Relaxed surfaces of Sr3Mo2O7 (I4/mmm)

Miller indices refer to the conventional cell with roughly a = 4.0 Å, c = 21.3 Å. A slab's termination, or an adsorbate's site, needn't be the most stable one. Unless it was free, the lattice is the bulk crystal's, which may come from another functional.

A (001) slab with N added as an adsorbate (Mo8NO28Sr12, net moment 0.8 μB), relaxed in r2SCAN with the first 28 atoms held:
49
Lattice="7.8403 0 0 0 7.9922 0 0 0 23.5697" pbc="T T F"
O 0 -0.001 6.472
O 3.92 -0.001 6.472
O 0 3.995 6.472
O 3.92 3.995 6.472
Sr 1.96 1.995 6.705
Sr 5.88 1.995 6.705
Sr 1.96 5.991 6.705
Sr 5.88 5.991 6.705
O 0 1.997 8.503
O 3.92 1.997 8.503
Mo 0 3.995 8.494
O 1.96 3.995 8.513
Mo 3.92 3.995 8.494
O 5.88 3.995 8.513
O 0 5.993 8.503
O 3.92 5.993 8.503
Mo 0 7.991 8.494
O 1.96 7.991 8.513
Mo 3.92 7.991 8.494
O 5.88 7.991 8.513
Sr 1.96 1.997 10.535
Sr 5.88 1.997 10.535
O 0 3.995 10.535
O 3.92 3.995 10.535
Sr 1.96 5.993 10.535
Sr 5.88 5.993 10.535
O 0 7.991 10.535
O 3.92 7.991 10.535
O 0.248 1.999 12.405
O 7.585 5.992 12.395
Mo 0.001 0.003 12.526
Mo 3.922 0.011 12.525
O 5.882 0.231 12.545
O 4.13 6.017 12.535
O 1.962 7.78 12.53
O 3.711 2.014 12.554
O 5.883 3.797 12.581
Mo 3.917 4.022 12.572
O 1.951 4.293 12.582
Mo 0.002 4.013 12.697
Sr 1.994 1.784 14.375
Sr 5.695 2.001 14.391
Sr 2.124 6.053 14.42
Sr 5.826 6.189 14.374
N 0.049 3.34 14.539
O 0.029 7.958 14.512
O 3.939 4.065 14.589
O 3.921 7.991 14.626
O 7.809 4.744 14.708
